Relaxed crystal structures

Fe2VSn (I4/mmm), relaxed in PBE:
{"group": "I4/mmm", "cell": {"a": 4.312, "c": 5.852}, "sites": [["Fe", "4d", 0, 0.5, 0.25], ["V", "2a", 0, 0, 0], ["Sn", "2b", 0, 0, 0.5]]}

Co2VAl (Fm-3m), relaxed in PBE:
{"group": "Fm-3m", "cell": {"a": 5.753}, "sites": [["V", "4b", 0.5, 0.5, 0.5], ["Al", "4a", 0, 0, 0], ["Co", "8c", 0.25, 0.25, 0.25]]}
